Relaxed structures from a DFT study of Al(CH2CHCH2)Cl2 adsorbed on Al/Ni-terminated NiAl(110)

They can include metastable forms and reference structures, such as a clean host or a free molecule. Learned potentials proposed many of the starting structures, and made any amorphous part.

A slab (Al33C3Cl2H5Ni32), relaxed in rev-vdW-DF2 with the first 32 atoms held:
75
Lattice="9.9787 0 0 -3.3262 9.408 0 0 0 25" pbc="T T F"
Ni 0 0 6
Al 2.495 0 6
Ni 4.989 0 6
Al 7.484 0 6
Al -0.832 2.352 6
Ni 1.663 2.352 6
Al 4.158 2.352 6
Ni 6.652 2.352 6
Ni -1.663 4.704 6
Al 0.832 4.704 6
Ni 3.326 4.704 6
Al 5.821 4.704 6
Al -2.495 7.056 6
Ni 0 7.056 6
Al 2.495 7.056 6
Ni 4.989 7.056 6
Al 0.832 1.176 8.037
Ni 3.326 1.176 8.037
Al 5.821 1.176 8.037
Ni 8.316 1.176 8.037
Ni 0 3.528 8.037
Al 2.495 3.528 8.037
Ni 4.989 3.528 8.037
Al 7.484 3.528 8.037
Al -0.832 5.88 8.037
Ni 1.663 5.88 8.037
Al 4.158 5.88 8.037
Ni 6.653 5.88 8.037
Ni -1.663 8.232 8.037
Al 0.832 8.232 8.037
Ni 3.326 8.232 8.037
Al 5.821 8.232 8.037
Ni 4.989 -0.001 10.018
Al 4.157 2.35 10.036
Al 5.827 4.71 10.049
Al -2.492 7.05 10.033
Ni 0.003 7.055 10.02
Al 2.501 7.063 10.041
Ni 4.995 7.061 10.009
Al 4.153 9.407 10.047
Ni 0.005 0.013 10.07
Al 9.143 2.343 10.053
Ni 1.652 2.354 10.082
Ni 6.658 2.367 10.05
Ni -1.653 4.675 10.069
Al 0.836 4.707 10.054
Ni 3.312 4.697 10.052
Al -0.831 9.405 10.055
Ni 3.334 1.188 11.947
Ni 4.995 3.519 11.935
Ni 8.295 1.165 11.962
Ni -0.008 3.518 11.997
Ni 1.683 5.916 11.953
Ni 6.675 5.889 11.957
Ni -1.671 8.199 11.954
Ni 3.322 8.233 11.972
Al 5.812 1.161 12.143
Al -0.812 5.875 12.14
Al 4.178 5.897 12.12
Al 5.805 8.213 12.144
Al 2.521 3.542 12.246
Al 0.824 8.242 12.158
Al 0.839 1.143 12.273
Al 7.486 3.529 12.319
Al 0.355 3.291 14.294
H 5.746 3.507 14.62
Cl 0.638 1.05 14.747
H 6.723 5.083 14.701
Cl 2.463 3.927 14.817
C 6.712 3.992 14.778
C 7.746 3.32 15.363
H 7.628 2.239 15.513
C -0.938 3.886 15.714
H -0.936 4.984 15.776
H -0.512 3.442 16.628

A slab (Al33C3Cl2H5Ni32), relaxed in rev-vdW-DF2 with the first 32 atoms held:
75
Lattice="9.9787 0 0 -3.3262 9.408 0 0 0 25" pbc="T T F"
Ni 0 0 6
Al 2.495 0 6
Ni 4.989 0 6
Al 7.484 0 6
Al -0.832 2.352 6
Ni 1.663 2.352 6
Al 4.158 2.352 6
Ni 6.652 2.352 6
Ni -1.663 4.704 6
Al 0.832 4.704 6
Ni 3.326 4.704 6
Al 5.821 4.704 6
Al -2.495 7.056 6
Ni 0 7.056 6
Al 2.495 7.056 6
Ni 4.989 7.056 6
Al 0.832 1.176 8.037
Ni 3.326 1.176 8.037
Al 5.821 1.176 8.037
Ni 8.316 1.176 8.037
Ni 0 3.528 8.037
Al 2.495 3.528 8.037
Ni 4.989 3.528 8.037
Al 7.484 3.528 8.037
Al -0.832 5.88 8.037
Ni 1.663 5.88 8.037
Al 4.158 5.88 8.037
Ni 6.653 5.88 8.037
Ni -1.663 8.232 8.037
Al 0.832 8.232 8.037
Ni 3.326 8.232 8.037
Al 5.821 8.232 8.037
Ni 0.006 0.009 10.045
Al -0.83 2.357 10.042
Al 4.165 2.36 10.049
Ni -1.656 4.707 10.008
Al 0.836 4.702 10.039
Ni 3.331 4.706 10.023
Al 5.828 4.707 10.044
Ni 4.986 7.055 10.02
Al 7.478 7.051 10.04
Al -0.834 9.4 10.046
Al 4.152 9.404 10.047
Ni 4.978 0.008 10.083
Ni 1.67 2.329 10.061
Ni 6.637 2.331 10.064
Ni 0.011 7.072 10.068
Al 2.495 7.057 10.051
Ni 8.313 1.183 11.939
Ni -1.685 8.216 11.941
Ni 3.315 1.17 11.977
Ni 0.008 3.531 11.954
Ni 5.008 3.553 11.959
Ni 1.661 5.867 11.959
Ni 6.648 5.887 11.971
Ni 3.32 8.236 11.959
Al 2.505 3.528 12.14
Al 7.502 3.551 12.114
Al -0.843 5.862 12.139
Al 5.804 8.224 12.142
Al 4.153 5.887 12.16
Al 0.81 1.182 12.274
Al 5.817 1.178 12.331
Al 0.836 8.219 12.287
Al 3.054 0.872 14.275
H 7.437 1.508 14.546
C 6.427 1.194 14.822
H 5.679 3.162 14.778
Cl 0.407 8.134 14.759
Cl 0.884 0.986 14.871
H 6.312 0.151 15.127
C 5.464 2.13 15.088
C 4.138 1.888 15.642
H 3.615 2.811 15.924
H 4.143 1.176 16.482

A slab (Al33C3Cl2H5Ni32), relaxed in rev-vdW-DF2 with the first 32 atoms held:
75
Lattice="9.9787 0 0 -3.3262 9.408 0 0 0 25" pbc="T T F"
Ni 0 0 6
Al 2.495 0 6
Ni 4.989 0 6
Al 7.484 0 6
Al -0.832 2.352 6
Ni 1.663 2.352 6
Al 4.158 2.352 6
Ni 6.652 2.352 6
Ni -1.663 4.704 6
Al 0.832 4.704 6
Ni 3.326 4.704 6
Al 5.821 4.704 6
Al -2.495 7.056 6
Ni 0 7.056 6
Al 2.495 7.056 6
Ni 4.989 7.056 6
Al 0.832 1.176 8.037
Ni 3.326 1.176 8.037
Al 5.821 1.176 8.037
Ni 8.316 1.176 8.037
Ni 0 3.528 8.037
Al 2.495 3.528 8.037
Ni 4.989 3.528 8.037
Al 7.484 3.528 8.037
Al -0.832 5.88 8.037
Ni 1.663 5.88 8.037
Al 4.158 5.88 8.037
Ni 6.653 5.88 8.037
Ni -1.663 8.232 8.037
Al 0.832 8.232 8.037
Ni 3.326 8.232 8.037
Al 5.821 8.232 8.037
Al 2.496 0.001 10.045
Al 4.164 2.347 10.037
Al -0.827 2.354 10.045
Ni 1.672 2.354 10
Ni 6.657 2.351 10.024
Al 0.828 4.7 10.042
Ni 8.314 4.704 10.02
Al 2.497 7.05 10.049
Ni 0.01 7.066 10.046
Al 7.48 7.051 10.045
Al 7.49 0.003 10.056
Ni 3.34 4.72 10.072
Al 5.825 4.705 10.055
Ni 4.982 7.065 10.073
Ni 1.672 9.382 10.067
Ni 6.638 9.388 10.058
Ni 1.648 5.868 11.943
Ni -1.673 8.227 11.944
Ni 3.339 1.177 11.951
Ni 8.331 1.198 11.961
Ni -0.001 3.531 11.968
Ni 4.992 3.507 11.956
Ni 6.653 5.892 11.967
Ni 3.325 8.208 11.999
Al 0.854 1.196 12.098
Al 5.837 1.169 12.146
Al 2.484 3.502 12.132
Al -0.844 5.868 12.146
Al 7.483 3.535 12.161
Al 4.177 5.854 12.269
Al 0.807 8.239 12.276
Al 5.822 8.245 12.32
Al 3.014 7.787 14.283
H 9.662 0.647 14.686
Cl 3.538 5.601 14.739
Cl 0.839 8.054 14.845
H -2.486 8.595 14.759
C 6.478 8.984 14.856
C 5.502 8.253 15.465
H 7.317 0.365 15.652
H 5.739 7.214 15.722
C 4.134 8.684 15.702
H 3.71 8.271 16.632

A slab (Al33C3Cl2H5Ni32), relaxed in rev-vdW-DF2 with the first 32 atoms held:
75
Lattice="9.9787 0 0 -3.3262 9.408 0 0 0 25" pbc="T T F"
Ni 0 0 6
Al 2.495 0 6
Ni 4.989 0 6
Al 7.484 0 6
Al -0.832 2.352 6
Ni 1.663 2.352 6
Al 4.158 2.352 6
Ni 6.652 2.352 6
Ni -1.663 4.704 6
Al 0.832 4.704 6
Ni 3.326 4.704 6
Al 5.821 4.704 6
Al -2.495 7.056 6
Ni 0 7.056 6
Al 2.495 7.056 6
Ni 4.989 7.056 6
Al 0.832 1.176 8.037
Ni 3.326 1.176 8.037
Al 5.821 1.176 8.037
Ni 8.316 1.176 8.037
Ni 0 3.528 8.037
Al 2.495 3.528 8.037
Ni 4.989 3.528 8.037
Al 7.484 3.528 8.037
Al -0.832 5.88 8.037
Ni 1.663 5.88 8.037
Al 4.158 5.88 8.037
Ni 6.653 5.88 8.037
Ni -1.663 8.232 8.037
Al 0.832 8.232 8.037
Ni 3.326 8.232 8.037
Al 5.821 8.232 8.037
Al 7.483 0.005 10.047
Al 9.142 2.345 10.041
Al 4.159 2.354 10.036
Ni 6.653 2.353 10.018
Ni -1.662 4.702 10.02
Al -2.488 7.056 10.033
Al -0.836 9.401 10.05
Ni 6.649 9.401 10.009
Ni 1.664 2.369 10.052
Al 0.83 4.7 10.055
Ni 3.32 4.715 10.082
Al 5.823 4.705 10.056
Ni 4.979 7.047 10.07
Ni 0.03 7.057 10.068
Al 2.502 7.064 10.053
Ni 1.65 9.398 10.05
Ni 3.336 1.176 11.936
Ni 4.979 3.517 11.947
Ni 8.313 1.18 11.973
Ni -0.028 3.497 11.952
Ni 1.67 5.894 11.998
Ni 6.68 5.9 11.954
Ni -1.665 8.208 11.957
Ni 3.329 8.255 11.962
Al 0.822 1.152 12.12
Al 5.832 1.19 12.143
Al -0.821 5.864 12.141
Al 5.833 8.254 12.145
Al 2.488 3.501 12.248
Al 7.471 3.533 12.158
Al 4.19 5.884 12.272
Al 0.831 8.232 12.319
Al 2.004 5.63 14.295
H 3.609 0.484 14.613
Cl 4.214 6.102 14.748
H -0.883 8.45 14.703
Cl 2.096 3.431 14.821
C 0.143 8.821 14.775
C 1.122 8.069 15.358
H 2.105 8.538 15.501
C 1.018 6.661 15.713
H -0.018 6.295 15.777
H 1.58 6.409 16.626

A slab (Al33C3Cl2H5Ni32), relaxed in rev-vdW-DF2 with the first 32 atoms held:
75
Lattice="9.9787 0 0 -3.3262 9.408 0 0 0 25" pbc="T T F"
Ni 0 0 6
Al 2.495 0 6
Ni 4.989 0 6
Al 7.484 0 6
Al -0.832 2.352 6
Ni 1.663 2.352 6
Al 4.158 2.352 6
Ni 6.652 2.352 6
Ni -1.663 4.704 6
Al 0.832 4.704 6
Ni 3.326 4.704 6
Al 5.821 4.704 6
Al -2.495 7.056 6
Ni 0 7.056 6
Al 2.495 7.056 6
Ni 4.989 7.056 6
Al 0.832 1.176 8.037
Ni 3.326 1.176 8.037
Al 5.821 1.176 8.037
Ni 8.316 1.176 8.037
Ni 0 3.528 8.037
Al 2.495 3.528 8.037
Ni 4.989 3.528 8.037
Al 7.484 3.528 8.037
Al -0.832 5.88 8.037
Ni 1.663 5.88 8.037
Al 4.158 5.88 8.037
Ni 6.653 5.88 8.037
Ni -1.663 8.232 8.037
Al 0.832 8.232 8.037
Ni 3.326 8.232 8.037
Al 5.821 8.232 8.037
Al 2.494 0.006 10.047
Ni 4.997 0.004 10.012
Al 7.487 0.004 10.028
Al 9.133 2.335 10.032
Al 4.148 2.354 10.038
Ni -1.651 4.677 10.048
Al 5.824 4.706 10.048
Al -2.492 7.049 10.038
Ni 0.003 7.056 10.042
Ni 4.992 7.065 10.014
Ni 0.013 0.003 10.058
Ni 1.63 2.355 10.054
Ni 6.649 2.364 10.06
Al 0.855 4.743 10.102
Ni 3.316 4.712 10.05
Al 2.48 7.036 10.108
Ni 8.306 1.162 11.948
Ni 3.37 8.286 11.949
Ni 3.323 1.188 11.961
Ni -0.044 3.483 11.956
Ni 4.971 3.521 11.959
Ni 6.669 5.882 11.961
Ni -1.66 8.216 11.956
Al 2.478 3.517 12.121
Al -0.839 5.861 12.12
Al 4.213 5.886 12.099
Al 0.823 8.271 12.097
Al 5.803 1.173 12.16
Al 5.83 8.219 12.161
Al 0.846 1.154 12.303
Al 7.451 3.532 12.296
Ni 1.701 5.921 12.251
Al -0.243 3.229 14.258
H 2.727 7.075 14.376
C 1.773 6.555 14.472
H 0.912 7.197 14.69
Cl 0.621 1.211 14.847
Cl 7.551 3.214 14.856
H 2.706 4.709 14.945
C 1.756 5.259 14.949
C 0.6 4.577 15.504
H -0.212 5.271 15.774
H 0.877 3.954 16.369
